Relaxed structures: La3Ba on amorphous SiO2

The learned potential PET-MAD made the oxide and the electrode by melting and quenching. DFT then relaxed the atoms toward forces of 0.1 eV/Å.

A periodic stack of oxide and electrode (Ba7La21O68Si34), relaxed in r2SCAN:
130
Lattice="10.5 0 0 0 10.5 0 0 0 26.2525" pbc="T T T"
Si 5.48 1.212 0.029
O 5.13 10.125 0.04
O 1.833 5.751 0.108
O 3.776 7.741 0.079
Si 2.199 7.332 0.189
O 8.639 3.204 0.302
O 4.131 1.981 0.397
O 6.371 7.826 0.435
O 8.705 9.083 0.498
Si 4.975 8.648 0.692
Si 2.768 2.685 0.834
O 6.655 1.521 1.094
Si 7.737 8.055 1.286
Si 7.998 2.333 1.51
O 1.655 8.125 1.495
O 1.855 1.628 1.657
O 8.6 6.71 1.68
O 3.141 3.895 1.847
O 9.039 1.215 2.085
O 4.757 8.852 2.29
O 7.54 3.386 2.673
O 7.242 8.53 2.766
Si 1.483 8.852 2.944
O 10.462 9.487 2.921
Si 1.933 1.245 3.234
Si 8.724 6.337 3.243
Si 9.729 0.401 3.314
O 2.403 10.175 3.289
Si 3.478 3.81 3.421
Si 5.781 8.633 3.54
O 5.073 3.816 3.637
O 9.731 5.109 3.748
O 0.449 1.328 3.893
Si 6.53 3.198 3.928
O 7.283 6.011 3.946
O 2.876 2.367 3.97
O 1.889 7.69 4.019
O 2.824 5.102 4.127
O 6.449 1.649 4.254
O 9.46 7.366 4.343
O 8.65 0.159 4.494
O 5.109 7.494 4.454
O 6.069 9.778 4.622
Si 2.328 6.416 4.935
Si 7.123 0.418 5.052
Si 9.968 6.004 5.144
O 7.093 3.852 5.322
Si 7.232 5.47 5.487
O 0.95 5.949 5.726
O 3.361 6.745 6.13
O 8.739 5.641 6.199
Si 4.949 7.413 6.154
O 6.008 6.023 6.35
O 7.218 0.569 6.636
Ba 9.769 9.976 7.598
Ba 2.517 2.835 7.92
Ba 7.736 2.901 8.003
La 5.77 9.796 8.251
La 2.327 6.89 8.948
La 5.862 6.614 9.148
La 9.31 6.651 9.092
La 0.485 0.942 10.991
La 4 0.98 11.132
La 0.594 4.401 11.159
La 7.497 1.366 11.263
La 4.277 4.373 11.274
La 0.744 8.163 11.408
La 4.344 8.212 11.45
La 7.716 4.873 11.515
La 7.764 8.576 11.503
La 2.328 6.467 13.736
La 2.159 2.891 13.798
La 2.253 10.261 13.828
La 9.474 2.726 13.903
La 5.756 2.765 13.88
La 5.84 6.395 14.016
La 5.667 10.007 14.139
La 9.45 6.191 14.201
Ba 9.334 9.864 14.802
Ba 2.811 8.41 17.217
Ba 2.991 3.652 17.25
O 4.262 4.435 19.787
O 4.198 7.521 19.78
Ba 7.622 4.464 19.978
O 2.93 9.861 20.001
O 3.1 2.056 20.143
O 7.68 0.434 20.268
O 5.656 2.254 20.507
Si 4.879 6.034 20.504
O 9.852 9.243 20.539
Si 4.144 8.911 20.597
O 5.367 10.022 20.607
Si 4.235 3.098 20.711
Si 2.717 0.701 20.942
Si 6.271 0.826 21.013
Si 8.455 9.844 21.191
O 1.149 0.724 21.303
Si 0.195 10.008 21.749
O 7.419 8.776 21.82
O 3.91 5.916 21.88
O 3.77 8.557 22.133
O 3.659 0.588 22.294
O 3.877 3.389 22.252
O 7.021 4.615 22.27
O 9.315 0.115 22.389
O 6.776 1.08 22.547
O 0.958 8.995 22.736
Si 3.784 4.813 23.067
Si 4.003 9.741 23.216
Si 6.856 8.44 23.332
O 6.399 6.933 23.43
Si 6.582 5.319 23.623
O 5.554 9.435 23.681
O 2.357 4.912 23.872
Si 7.326 1.546 24.017
O 8.396 2.764 23.968
O 5.051 4.881 24.084
O 8.183 8.58 24.261
Si 1.307 9.184 24.314
O 2.828 9.819 24.353
O 5.943 1.799 24.841
O 7.684 5.067 24.838
O 10.341 4.474 24.924
O 8.08 0.485 24.988
O 0.013 9.925 24.977
Si 8.799 3.903 25.08
O 1.431 7.801 25.093
Si 1.457 4.632 25.213
Si 8.918 9.645 25.235
O 1.945 3.212 25.82

A periodic stack of oxide and electrode (Ba7La21O68Si34), relaxed in r2SCAN:
130
Lattice="10.5 0 0 0 10.5 0 0 0 26.6476" pbc="T T T"
O 3.948 0.147 0.13
O 1.439 5.762 0.341
O 2.938 3.584 0.761
O 5.518 8.606 0.771
Si 6.943 7.855 0.918
O 8.062 8.981 1.243
Si 4.526 9.74 1.32
O 10.194 7.552 1.432
Si 0.684 6.297 1.696
O 1.91 1.384 1.998
O 6.852 6.656 1.983
O 3.223 9.02 1.966
O 10.255 10.252 1.973
Si 9.43 8.849 2.091
Si 2.798 2.744 2.157
O 10.43 4.994 2.329
O 5.362 0.148 2.379
O 4.278 6.673 2.577
Si 0.544 0.908 2.789
O 1.744 6.889 2.77
O 4.197 2.415 2.92
Si 3.12 7.718 2.924
O 10.266 2.344 3.026
Si 5.784 6.375 3.197
O 2.006 3.684 3.256
Si 0.36 3.828 3.381
Si 5.082 1.186 3.589
O 9.013 8.618 3.622
O 5.74 4.955 3.849
O 0.9 0.234 4.219
O 6.009 7.607 4.248
O 6.402 1.763 4.325
O 3.181 8.284 4.44
O 4.095 0.411 4.644
O 0.077 4.325 4.889
O 8.056 3.88 4.999
O 9.075 6.465 5.04
Si 8.992 8.083 5.149
Ba 3.953 4.352 5.297
Si 3.671 9.51 5.384
Si 7.139 2.641 5.568
Si 9.179 4.918 5.563
Si 0.722 10.163 5.731
O 10.317 8.809 5.808
Si 6.1 7.651 5.908
O 7.642 8.502 5.985
O 4.974 9.011 6.224
O 2.298 9.88 6.243
O 8.146 1.653 6.433
O 5.934 3.183 6.482
O 0.168 0.812 6.711
O 9.173 4.969 7.161
Si 9.39 1.561 7.748
Ba 6.7 10.355 7.996
Ba 6.52 4.848 8.376
Ba 2.171 1.083 8.521
La 10.38 4.508 9.023
La 9.376 1.819 10.773
La 9.888 8.373 11.181
La 3.157 5.726 11.459
La 3.223 9.195 11.573
La 3.02 2.421 11.701
La 6.122 1.888 11.792
La 6.659 8.999 12.043
La 6.945 5.263 12.082
La 0.004 4.782 13.081
La 0.899 0.781 13.228
La 1.071 7.932 13.995
La 4.588 7.167 14.292
La 7.983 3.144 14.73
La 4.613 0.16 14.818
La 4.327 3.731 14.761
La 8.119 6.953 14.881
La 8.201 10.351 14.889
La 0.758 2.815 16.266
La 1.116 9.977 16.501
La 0.919 6.095 16.698
Ba 4.98 6.734 17.902
Ba 6.675 2.144 18.311
O 0.162 4.481 18.333
Ba 8.916 8.889 18.523
Si 0.967 1.319 19.282
Si 10.117 4.005 19.746
O 8.42 4.115 19.849
O 2.418 1.778 20.065
O 10.47 2.461 20.056
O 0.526 10.36 20.139
O 4.994 0.755 20.292
O 5.956 5.497 20.319
O 0.233 7.726 20.554
Si 3.798 1.868 20.798
O 4.513 3.332 20.771
Si 7.528 5.085 20.799
O 0.123 5.042 20.975
O 8.431 6.398 21.11
Si 0.459 9.23 21.264
Si 10.059 6.487 21.418
Si 5.304 4.514 21.545
Si 4.984 0.093 21.818
O 6.855 4.203 22.044
O 4.351 9.109 22.016
O 9.542 9.348 22.097
O 3.849 1.208 22.308
O 1.722 9.185 22.272
O 6.393 0.228 22.598
O 4.353 5.087 22.701
O 10.202 7.003 22.977
Si 3.093 8.795 23.035
O 3.046 7.227 23.437
Si 9.331 8.351 23.388
O 7.841 7.759 23.586
O 0.094 1.454 23.802
Si 4.016 6.044 23.987
Si 6.516 0.258 24.237
O 5.427 6.743 24.382
O 3.335 9.659 24.376
O 8.005 0.787 24.638
O 9.773 9.351 24.611
Si 6.673 7.722 24.714
Si 9.614 0.49 24.765
O 5.223 1.099 24.761
O 6.224 9.274 24.807
O 2.533 1.511 25.086
Si 0.986 1.97 25.128
Si 3.766 0.481 25.22
O 3.285 5.18 25.173
O 1.122 3.559 25.489
O 10.427 1.092 26.088
O 7.293 7.23 26.109
Si 2.214 4.528 26.257

A periodic stack of oxide and electrode (Ba7La21O68Si34), relaxed in r2SCAN:
130
Lattice="10.5 0 0 0 10.5 0 0 0 26.1446" pbc="T T T"
Si 1.654 9.274 0.235
O 1.336 5.354 0.26
Si 0.289 6.602 0.359
O 3.845 4.42 0.715
O 1.204 7.852 0.804
Si 4.054 2.798 0.859
O 6.046 8.204 0.876
Si 1.443 1.444 1.298
O 1.756 10.353 1.424
O 5.428 2.303 1.541
O 9.603 6.516 1.453
O 2.768 2.265 1.686
O 6.801 10.462 2.065
O 0.19 1.821 2.233
Si 6.452 8.879 2.303
Si 6.146 1.36 2.67
O 7.774 8.033 2.81
Si 8.96 6.913 2.886
O 7.272 2.208 3.446
O 5.279 8.809 3.432
O 8.478 5.51 3.544
O 5.016 0.863 3.703
Si 0.144 2.086 3.829
O 10.062 7.554 3.907
O 10.461 3.692 4.045
O 1.547 1.519 4.384
O 9.426 1.347 4.617
Si 4.903 9.977 4.575
Si 9.251 4.606 4.659
Si 7.863 2.023 5.025
O 4.015 4.85 5.049
O 1.783 6.478 4.959
O 3.323 10.078 5.08
Si 0.273 6.996 5.295
O 8.261 3.608 5.431
Si 2.522 0.941 5.546
O 9.925 5.644 5.713
O 3.68 2.108 5.775
O 5.876 9.853 5.823
Si 2.913 5.787 5.872
Ba 8.454 9.44 6.062
Si 3.846 3.655 6.188
O 0.182 8.121 6.396
O 2.386 4.368 6.684
O 1.717 0.731 6.902
O 3.568 6.772 6.946
O 4.959 3.754 7.328
Ba 5.803 1.333 7.785
Ba 0.428 2.825 7.827
Ba 2.119 8.836 7.973
La 5.028 5.787 8.607
Si 2.917 6.33 10.647
La 7.874 4.538 11.353
La 8.07 7.894 11.399
La 7.99 1.081 11.562
La 0.797 4.541 11.632
La 0.85 1.15 11.669
La 4.329 1.059 11.742
La 4.796 8.255 11.704
La 4.654 4.23 11.853
La 0.892 8.142 11.924
La 9.754 9.716 14.15
La 9.625 3.227 14.255
La 2.721 6.354 14.292
La 6.497 9.732 14.298
La 2.543 2.938 14.372
La 9.241 6.435 14.513
La 2.972 9.838 14.479
Ba 5.976 2.775 14.921
La 6.064 6.513 14.912
Si 8.447 1.094 15.959
La 0.807 7.523 16.411
La 0.69 0.99 17.18
La 8.236 3.364 17.841
Ba 3.91 4.304 18.32
Ba 7.846 9.567 18.315
O 0.305 9.489 18.616
O 10.486 2.895 18.668
O 6.004 3.048 19.048
O 8.044 1.481 19.369
O 0.455 7.155 19.806
O 5.702 0.444 19.965
Si 6.61 1.862 19.956
O 1.486 4.656 20.014
Si 0.371 8.794 20.049
Si 0.354 3.415 20.11
Si 1.305 6.118 20.727
O 9.46 9.139 20.829
O 9.613 4.108 20.971
O 2.776 6.766 20.969
O 4.301 8.934 21.046
O 0.985 2.242 21.059
O 1.635 9.118 21.052
Si 5.521 9.962 21.25
O 6.897 9.061 21.351
O 6.736 2.304 21.536
Si 2.931 8.282 21.587
Si 8.385 9.11 22.04
O 0.54 5.92 22.146
O 5.249 0.408 22.542
Si 9.981 4.714 22.462
Si 1.05 2.218 22.68
Si 5.943 1.87 22.86
O 8.711 7.844 22.97
O 8.388 10.43 22.956
O 2.581 2.143 23.142
O 4.925 3.067 23.219
O 0.259 3.529 23.241
O 2.963 8.149 23.195
O 0.38 0.935 23.367
O 8.771 5.3 23.356
Si 3.582 2.945 24.105
Si 8.752 6.738 24.144
O 6.836 1.615 24.182
Si 7.871 0.409 24.424
O 2.883 4.356 24.442
O 5.255 8.241 24.472
Si 3.667 8.045 24.648
Si 0.134 0.749 24.952
O 10.091 6.802 25.052
O 7.461 6.973 25.096
O 7.317 9.626 25.217
O 9.085 1.022 25.275
O 0.508 9.724 25.321
O 3.431 6.647 25.408
O 3.966 2.192 25.488
Si 6.521 8.25 25.475
O 3.07 9.197 25.607
Si 2.857 5.208 25.825
O 1.029 1.733 25.885

A periodic stack of oxide and electrode (Ba7La21O68Si34), relaxed in r2SCAN:
130
Lattice="10.5 0 0 0 10.5 0 0 0 25.4476" pbc="T T T"
Si 8.872 9.07 0.067
O 9.801 10.378 0.092
Si 1.889 2.593 0.176
O 3.703 9.053 0.365
O 6.591 5.487 0.789
O 3.3 2.6 0.945
Si 7.929 4.571 0.916
O 0.751 3.434 0.977
Si 5.004 5.733 1.062
O 9.313 5.297 1.342
O 8.397 8.729 1.58
O 1.306 5.847 1.83
O 4.752 7.14 1.814
Si 0.206 4.664 1.9
Si 3.817 8.455 1.888
O 7.746 3.457 2.062
O 4.517 4.579 2.075
Si 4.184 3.007 2.224
O 5.568 2.17 2.319
O 2.367 8.111 2.501
O 4.437 9.553 2.903
Si 1.312 6.993 2.974
Si 9.186 8.78 3.001
O 10.343 7.67 3.078
Si 6.804 2.782 3.17
O 9.856 10.245 3.161
O 0.057 4.299 3.481
O 3.467 2.73 3.619
O 1.208 1.525 3.721
O 7.663 1.658 3.968
Si 0.214 0.425 4.327
O 6.253 3.819 4.316
O 8.172 8.623 4.263
O 1.643 6.214 4.359
Si 4.718 9.366 4.491
Si 2.327 2.289 4.641
O 5.644 8.033 4.633
Si 0.809 4.867 4.848
O 5.399 0.19 5.091
Si 7.148 7.69 5.112
O 7.694 6.18 5.221
O 0.963 9.804 5.229
O 1.793 3.642 5.326
O 9.779 1.17 5.45
O 3.412 9.095 5.412
Si 8.264 1.675 5.477
O 2.755 1.201 5.772
Si 6.475 3.7 5.929
O 8.051 3.171 6.094
O 10.407 5.212 6.092
Si 2.315 10.106 6.219
O 7.474 0.636 6.461
Si 5.817 0.829 6.537
O 5.567 2.451 6.47
O 7.131 7.88 6.77
O 6.249 4.991 6.889
Si 7.627 6.138 6.992
Ba 9.563 9.288 7.462
O 5.187 0.146 7.825
Ba 4.392 8.048 8.017
La 9.992 4.478 8.165
La 2.408 1.019 8.968
La 6.187 4.415 9.711
La 5.859 0.727 10.233
La 8.34 7.088 10.906
La 1.142 7.045 11.139
La 2.876 3.461 11.186
La 9.507 0.049 11.253
La 9.285 3.334 11.316
La 2.84 9.978 11.906
La 4.379 6.74 12.011
La 6.18 3.38 12.849
La 6.91 9.825 13.525
La 7.564 6.445 13.716
La 0.732 1.588 13.976
Si 3.388 4.406 14.113
La 0.252 5.08 14.123
La 10.463 8.708 14.116
La 4.107 1.481 14.788
La 8.251 2.028 14.967
Ba 3.501 7.817 15.678
La 5.569 4.45 16.45
La 1.914 4.016 16.842
Ba 0.479 0.219 18.23
Ba 9.174 6.079 18.197
O 6.773 4.879 18.46
O 1.352 2.631 18.956
O 1.124 5.175 19.256
Si 0.748 3.766 19.919
Si 6.25 4.421 19.913
O 9.611 3.775 20.121
O 4.676 4.162 20.088
Ba 3.526 1.785 20.246
Ba 3.154 6.375 20.202
O 7.088 3.026 20.318
O 1.239 0.492 20.787
O 9.195 1.304 20.85
O 8.923 7.042 20.809
Si 8.567 2.79 20.923
O 6.673 5.656 20.96
Si 10.365 7.979 21.024
O 1.432 3.547 21.441
Si 10.385 0.408 21.612
O 9.741 9.415 21.643
Si 7.702 6.592 21.775
O 6.968 7.951 22.307
O 8.477 3.203 22.476
O 0.419 7.299 22.493
O 2.577 5.298 22.904
Si 1.447 4.101 22.975
O 8.219 5.787 23.08
O 0.037 0.948 23.168
Si 8.866 4.369 23.501
O 10.484 4.541 23.477
O 3.528 7.639 23.475
O 5.215 9.681 23.477
Si 6.574 8.714 23.658
Si 0.554 7.775 24.025
O 2.076 3.131 24.096
O 1.197 9.276 24.099
Si 2.944 6.274 24.154
Si 4.41 8.61 24.436
Si 0.515 0.189 24.52
O 7.715 9.473 24.461
O 5.789 7.742 24.728
O 1.545 6.738 24.802
O 8.252 3.918 24.919
O 9.674 7.81 24.881
O 4.011 5.649 25.192
O 1.523 1.046 25.421

A periodic stack of oxide and electrode (Ba7La21O68Si34), relaxed in r2SCAN:
130
Lattice="10.5 0 0 0 10.5 0 0 0 24.3451" pbc="T T T"
O 5.79 4.701 0.063
Si 0.815 5.892 0.128
O 1.26 1.643 0.228
Si 0.379 3.017 0.359
O 7.385 10.062 0.425
O 0.709 9.543 0.613
O 1.142 4.399 0.676
Si 5.802 5.636 1.376
O 4.454 6.54 1.392
O 0.846 6.939 1.364
Si 4 8.099 1.357
O 9.755 2.775 1.509
O 7.183 6.53 1.59
Si 1.119 8.463 1.75
O 5.128 9.078 1.935
Si 7.665 10.357 1.995
O 9.24 0.176 2.19
O 2.675 8.46 2.236
O 6.81 1.095 2.662
O 6.107 4.812 2.786
O 8.904 4.836 2.755
Si 9.642 3.438 2.994
Si 7.557 5.692 2.993
O 7.383 9.08 3.024
O 0.369 8.884 3.149
O 1.053 0.939 3.358
Si 5.797 8.876 3.42
Si 10.299 10.403 3.365
O 0.689 3.595 3.507
O 8.909 2.531 4.125
Si 6.304 1.117 4.238
O 5.078 7.693 4.179
Si 1.242 2.296 4.309
O 5.432 10.213 4.331
O 7.603 6.355 4.417
O 2.782 2.457 4.637
O 5.304 2.304 4.707
O 9.646 10.449 4.846
Ba 3.014 9.129 5.069
O 7.462 1.032 5.348
Si 9.115 1.463 5.465
O 0.33 2.031 5.617
Ba 5.364 5.472 5.551
Si 3.988 2.236 5.73
Ba 8.814 8.022 5.858
O 3.8 0.8 6.444
O 4.03 3.476 6.743
O 9.104 1.497 7.143
O 7.88 9.631 7.636
Ba 1.239 0.78 7.88
La 5.548 10.226 8.029
Si 8.366 0.566 8.478
Ba 9.321 3.972 8.692
La 3.282 4.024 8.982
La 2.809 7.836 9.439
La 8.421 8.3 9.715
La 6.044 6.094 9.801
Si 5.635 8.858 10.858
La 7.208 0.952 11.215
La 3.428 0.394 11.462
La 0.164 10.491 11.566
La 0.652 6.569 11.775
La 1.188 3.277 11.955
La 4.715 3.462 12.386
La 3.918 6.584 12.435
La 7.514 7.192 12.797
La 8.826 3.608 12.981
La 5.329 0.114 14.034
La 8.67 0.326 14.919
La 1.769 1.368 14.949
La 9.656 6.6 14.923
La 2.188 8.585 14.984
La 2.209 4.77 15.169
La 6.515 4.329 15.398
Si 9.593 3.315 15.768
O 1.191 6.658 16.503
O 0.672 3.11 16.768
O 8.511 3.497 17.17
O 7.053 5.578 17.348
Ba 6.665 8.089 17.519
Ba 4.74 1.439 17.706
O 1.809 0.946 17.888
Si 1.559 6.98 18.035
O 2.059 8.596 17.983
Si 9.108 0.53 18.226
Si 0.904 2.372 18.202
Si 7.89 4.534 18.257
O 2.725 5.853 18.498
O 10.276 9.838 18.613
Si 1.364 9.972 18.606
O 10.043 1.846 18.858
O 1.798 3.376 19.137
O 0.37 6.904 19.09
O 6.8 3.746 19.213
O 9.014 5.139 19.231
O 8.258 7.689 19.267
O 7.912 0.355 19.45
Si 2.803 4.587 19.561
O 4.265 3.814 19.731
Si 9.366 6.673 19.708
O 2.022 10.184 20.074
Si 5.737 3.401 20.367
O 5.969 1.768 20.558
Si 7.419 0.976 20.843
O 2.409 5.254 20.988
O 9.596 6.616 21.329
O 8.539 2.029 21.389
O 1.809 7.921 21.437
Si 2.204 9.503 21.51
O 5.881 4.066 21.819
Si 2.535 6.546 21.943
O 3.798 9.57 21.879
O 4.108 6.957 22.127
O 7.233 10.415 22.07
O 1.319 10.327 22.579
Si 8.863 6.68 22.749
O 7.584 5.692 22.802
Si 4.423 8.398 22.816
Si 8.936 2.238 22.936
O 8.499 8.233 23.125
O 10.18 3.228 23.238
Si 6.763 4.352 23.153
O 5.961 8.504 23.177
Si 7.336 9.348 23.296
O 1.958 6.198 23.395
O 9.528 0.794 23.545
O 7.628 3.017 23.558
Si 0.569 0.306 23.924
O 9.855 6.074 23.863
O 3.587 8.508 24.204

A periodic stack of oxide and electrode (Ba7La21O68Si34), relaxed in r2SCAN:
130
Lattice="10.5 0 0 0 10.5 0 0 0 23.9017" pbc="T T T"
Si 3.617 6.393 0.278
O 2.694 5.058 0.36
Si 6.366 5.384 0.368
O 5.262 10.039 0.42
Si 3.942 0.51 0.512
O 8.82 3.317 0.576
O 7.828 10.303 0.777
O 5.068 6.129 0.923
Si 0.11 7.651 0.97
O 8.984 7.693 1.056
O 2.732 10.084 1.058
O 0.459 6.088 1.152
O 3.014 7.514 1.247
O 0.743 3.472 1.446
O 3.872 1.795 1.485
Si 1.516 4.909 1.476
O 7.458 5.462 1.588
Si 9.744 2.951 1.877
Si 2.489 8.811 2.008
O 9.605 1.31 2.087
Si 8.162 6.817 2.134
O 0.863 8.568 2.117
Si 8.191 0.489 2.205
O 7.067 1.552 2.658
O 6.922 7.669 2.764
O 2.217 5.132 2.92
Si 3.917 2.274 3.009
O 5.164 3.378 3.097
O 9.279 3.667 3.234
O 9.232 6.583 3.32
O 8.225 9.862 3.424
O 3.136 9.04 3.478
O 2.53 2.699 3.698
Si 6.11 2.144 3.818
O 4.75 1.191 3.922
Si 7.176 8.722 3.983
Si 2.178 4.218 4.284
O 5.749 9.285 4.44
Ba 5.869 5.297 4.765
Si 4.179 8.869 4.797
Si 9.632 3.681 4.913
O 0.691 4.298 4.876
Si 9.136 6.674 4.943
O 6.744 2.703 5.135
O 4.199 7.323 5.23
O 7.901 7.805 5.156
O 3.285 4.66 5.347
O 8.709 5.166 5.385
Ba 0.874 9.826 5.381
O 10.491 7.258 5.594
O 3.478 9.783 5.933
La 3.095 6.28 7.034
Ba 7.972 2.076 7.241
Si 0.119 7.089 7.449
La 3.847 10.392 8.194
La 8.129 8.668 8.443
La 8.15 5.618 8.975
La 0.733 10.029 9.493
La 0.766 3.175 9.76
La 1.129 6.803 10.081
La 4.918 4.149 10.339
La 4.987 7.553 10.361
Ba 6.759 0.955 10.973
La 2.756 1.524 11.924
La 8.83 7.808 11.912
La 2.471 8.974 12.573
La 9.853 0.771 12.674
La 8.791 4.463 12.748
La 2.26 4.995 12.72
La 5.452 6.067 13.526
La 5.384 9.648 13.547
La 5.47 2.811 13.766
La 8.044 8.126 15.047
La 0.554 8.439 15.364
La 8.068 0.948 15.572
Ba 2.002 1.72 15.67
O 6.843 1.135 17.543
Ba 5.313 9.085 17.727
Ba 8.396 5.465 17.756
Si 8.608 8.918 17.75
O 9.083 2.325 18.251
O 1.436 2.364 18.446
O 6.263 6.686 18.406
Si 7.522 1.874 18.76
O 4.129 2.929 18.878
O 6.757 3.315 19.054
O 1.086 6.024 19.13
Si 10.415 2.4 19.162
O 7.922 9.154 19.412
Si 2.721 2.48 19.525
Si 5.335 3.529 19.823
O 10.274 3.888 19.865
Si 6.106 6.359 19.937
O 5.484 10.165 19.895
O 5.105 5.085 20.131
O 7.661 1.111 20.179
O 0.001 1.206 20.208
O 3.006 7.489 20.178
O 2.965 1.111 20.315
Si 1.068 4.792 20.272
Si 1.459 7.096 20.352
Si 6.975 10.105 20.406
O 2.256 3.716 20.476
O 7.594 5.899 20.537
O 0.593 8.388 20.754
O 5.499 7.56 20.857
O 5.296 2.803 21.278
Si 4.017 7.883 21.402
O 1.196 5.888 21.474
Si 2.987 0.367 21.751
Si 0.013 0.922 21.794
O 3.59 9.379 21.796
O 7.732 3.243 22.021
Si 8.253 6.146 22.008
O 8.932 7.585 21.966
Si 10.15 8.603 22.079
O 6.954 9.818 22.085
O 9.596 10.129 22.112
O 1.452 0.385 22.24
O 10.161 2.336 22.502
O 9.361 5.028 22.483
Si 6.26 2.88 22.571
O 3.754 6.92 22.671
O 3.728 1.156 22.944
Si 9.069 3.471 22.887
O 7.03 6.205 23.055
O 6.419 1.534 23.38
O 0.505 8.246 23.417
Si 6.656 10.459 23.539
O 5.861 3.969 23.702

A periodic stack of oxide and electrode (Ba7La21O68Si34), relaxed in r2SCAN:
130
Lattice="10.5 0 0 0 10.5 0 0 0 26.4796" pbc="T T T"
O 0.748 5.34 0.013
Si 7.653 8.915 0.146
O 2.435 7.293 0.441
O 7.101 7.433 0.515
O 5.518 5.319 0.917
Si 3.54 8.38 0.921
Si 5.316 3.724 1.039
O 6.803 3.085 1.124
O 9.46 3.779 1.206
Si 0.388 4.546 1.378
O 8.312 9.591 1.442
Si 6.07 6.702 1.53
O 1.638 3.561 1.655
O 4.785 7.674 1.681
Si 8.186 3.112 1.975
O 2.938 9.43 1.975
O 4.3 3.356 2.245
O 8.55 1.591 2.302
O 0.21 5.585 2.617
Si 8.545 0.043 2.724
O 2.558 1.391 2.711
Si 2.767 2.987 2.671
O 6.855 6.403 2.924
O 7.87 3.957 3.322
O 10.01 10.186 3.267
Si 2.889 10.409 3.259
O 7.446 10.274 3.885
Si 7.5 5.373 4.009
O 2.528 3.657 4.102
Si 0.002 6.178 4.098
O 0.171 7.773 4.105
O 4.241 10.472 4.136
O 1.814 9.818 4.304
Si 0.285 9.36 4.405
O 8.938 5.941 4.599
O 1.085 5.57 5.142
O 6.447 5.122 5.202
Si 2.386 4.591 5.407
Si 7.247 0.127 5.465
O 3.77 5.405 5.624
Si 4.405 0.366 5.715
O 5.912 1.059 5.728
O 10.157 9.601 5.88
O 8.47 1.061 5.99
O 0.609 1.498 6.098
O 3.299 1.43 6.193
Si 5.266 5.659 6.256
O 7.049 9.273 6.334
O 5.514 7.238 6.413
O 2.056 3.654 6.673
O 4.457 9.589 6.682
Si 9.906 0.567 6.82
Si 1.928 2.033 6.888
Ba 9.044 7.567 7.231
Si 5.702 8.644 7.329
O 5.523 4.893 7.642
Ba 6.996 2.783 7.78
O 1.821 1.669 8.443
La 5.942 6.266 9.654
La 10.079 1.038 9.989
La 3.183 1.695 10.303
La 2.353 8.199 10.415
La 6.177 9.37 10.467
La 10.162 4.827 10.678
La 9.46 8.275 10.973
La 7.277 2.921 12.37
La 4.024 6.346 12.811
La 3.989 3.041 12.947
La 0.653 2.852 13.107
La 7.48 6.54 13.103
La 0.9 10.008 13.182
La 4.109 10.02 13.26
La 0.824 6.437 13.392
La 7.965 10.457 13.552
La 5.691 4.575 15.497
La 5.626 1.38 15.607
La 5.187 8.147 15.647
La 9.027 4 15.769
La 2.537 4.615 15.776
Ba 9.298 7.764 16.467
Ba 1.741 0.855 17.291
O 8.847 5.239 18.338
Ba 6.688 10.262 18.94
Ba 6.402 4.745 18.951
O 10.348 7.296 19.134
Si 9.887 9.039 19.225
Si 9.641 5.897 19.552
Ba 2.437 8.087 19.578
O 2.822 0.165 19.821
O 1.353 2.406 19.95
O 0.414 4.983 20.09
Si 2.236 1.253 20.793
Si 0.55 3.548 20.803
O 8.599 6.128 20.845
O 0.003 9.091 20.873
O 9.559 3.006 21.057
O 3.335 2.2 21.595
O 7.071 2.621 21.604
O 9.018 0.562 21.889
O 1.197 0.675 21.954
Si 8.62 2.11 21.99
Si 10.412 10.18 22.037
O 1.298 3.703 22.25
O 6.679 7.434 22.214
Si 7.976 6.424 22.306
O 3.642 4.779 22.526
O 3.873 7.415 22.451
Si 2.838 3.356 22.623
O 7.347 5.033 22.877
Si 7.058 3.462 23.063
Si 5.381 7.671 23.15
O 9.05 7.076 23.331
O 8.448 2.695 23.528
Si 3.654 6.091 23.472
O 10.335 9.423 23.464
O 5.741 3.164 23.901
O 5.487 9.106 23.852
O 3.112 2.816 24.121
O 5.104 6.414 24.198
Si 9.726 8.193 24.316
O 2.441 6.075 24.524
O 4.749 0.89 24.839
Si 4.556 2.478 24.774
O 0.427 7.557 25.173
Si 5.158 9.896 25.236
O 8.641 8.756 25.365
Si 1.527 6.568 25.791
O 3.977 9.151 26.04
O 4.58 3.153 26.214
O 6.464 9.914 26.171
